Relaxed point defects in CuGa5O8 (F-43m)

Each is one defect in a periodic cell, named by the atoms that it adds and removes. Nearby atoms may have rearranged, and its site needn't be the most stable one. Unless it was free, the lattice is the bulk crystal's, which may come from another functional.

One interstitial O atom (Cu8Ga40O65, net moment 0.9 μB), relaxed in r2SCAN with the lattice free:
113
Lattice="0.0482 -8.2821 -8.2851 8.3294 -0.0626 8.2998 -16.61 -16.5157 -16.5228" pbc="T T T"
Ga -13.456 -21.757 -19.637
O -11.256 -19.592 -17.749
Cu -12.407 -20.681 -16.557
O -9.239 -19.749 -15.588
O -11.456 -17.553 -15.62
Ga -9.34 -21.775 -15.452
Ga -7.206 -19.663 -15.463
Ga -13.491 -17.616 -15.496
O -7.156 -17.721 -15.38
Ga -10.348 -18.647 -14.483
Ga -9.294 -15.501 -13.59
O -11.272 -15.447 -13.624
O -7.109 -19.609 -13.523
O -5.269 -17.73 -13.511
Ga -7.19 -17.662 -13.435
O -9.245 -17.55 -13.383
O -7.231 -15.606 -13.43
Cu -12.4 -16.452 -12.374
O -9.134 -15.424 -11.732
O -5.049 -19.784 -11.452
O -11.465 -13.435 -11.465
O -7.297 -17.513 -11.42
Ga -9.387 -17.443 -11.367
Ga -7.189 -15.466 -11.402
O -3.115 -13.316 -11.407
O -5.247 -15.395 -11.281
Ga -5.162 -13.433 -11.311
O -7.101 -13.533 -11.229
Ga -6.193 -18.693 -10.363
Ga -10.292 -14.696 -10.285
O -9.586 -16.446 -9.742
Ga -3.026 -17.713 -9.38
O -7.106 -15.475 -9.37
O -5.249 -13.574 -9.367
Ga -9.36 -11.403 -9.384
O -2.997 -11.191 -9.366
O -5.061 -17.588 -9.256
O -3.126 -15.656 -9.283
Ga -5.16 -15.527 -9.344
Ga -7.208 -13.505 -9.292
O -9.254 -13.425 -9.22
O -7.337 -11.462 -9.232
Ga -1.059 -11.4 -9.178
Cu -8.28 -16.724 -8.393
Cu -4.059 -12.387 -8.177
O -1.26 -9.775 -8.181
O -5.081 -15.648 -7.312
O -7.322 -13.425 -7.278
Ga -3.034 -15.577 -7.243
O -1.064 -15.539 -7.205
O -2.946 -13.66 -7.177
Ga -0.969 -13.624 -7.237
O -0.806 -11.766 -7.162
Ga -5.266 -9.314 -7.205
O -3.362 -9.131 -7.199
O -5.323 -11.283 -7.14
Ga -1.966 -10.323 -6.43
Ga -6.186 -14.528 -6.192
Ga 2.157 -14.494 -6.163
O -1.084 -13.64 -5.314
O 1.223 -11.273 -5.267
Ga -3.01 -13.539 -5.208
O -3.136 -11.5 -5.162
Ga -5.173 -11.384 -5.202
Ga 3.164 -11.352 -5.164
O -0.928 -9.26 -5.155
Ga 1.114 -9.333 -5.236
O 1.005 -7.318 -5.154
Ga -1.06 -7.205 -5.222
O -3.01 -7.063 -5.214
O -5.078 -13.44 -5.106
O 3.265 -13.381 -5.046
Cu 0.122 -12.544 -4.214
Cu -4.125 -8.306 -4.121
O 0.991 -9.272 -3.191
O -0.959 -7.342 -3.196
Ga -3.018 -11.466 -3.129
O 3.234 -11.454 -3.121
Ga -1.031 -9.423 -3.131
Ga 1.074 -7.216 -3.111
O 1.171 -5.276 -3.057
O -1.078 -11.368 -3.029
Ga 5.268 -11.304 -2.976
O -2.974 -9.501 -3.037
O 3.005 -7.179 -3.012
O 5.334 -9.394 -2.923
Ga -2.069 -6.237 -2.095
Ga 2.084 -10.355 -2.019
O -1.129 -9.504 -1.169
O 1.124 -7.133 -1.169
O 3.01 -5.264 -1.178
Ga 1.09 -5.188 -1.111
Ga 3.063 -7.242 -1.043
O -0.966 -5.136 -0.999
O 0.983 -3.172 -0.961
O 3.14 -9.259 -0.924
Ga 5.429 -9.236 -0.904
O 4.968 -7.234 -0.859
Cu 0.108 -8.427 -0.091
O 1.049 -5.183 0.946
O 3.14 -7.311 1.024
Ga 5.159 -7.2 1.136
Ga 1.091 -3.157 1.084
O 1.173 -1.126 1.079
O 7.155 -7.176 1.161
O 5.32 -5.25 1.212
O 3.033 -3.036 1.16
O 7.233 -5.296 3.042
O 3.025 -1.126 2.982
Ga 5.288 -5.185 3.153
O 5.165 -3.158 3.24
Cu 8.251 -4.038 4.293
O 7.208 -2.838 5.497
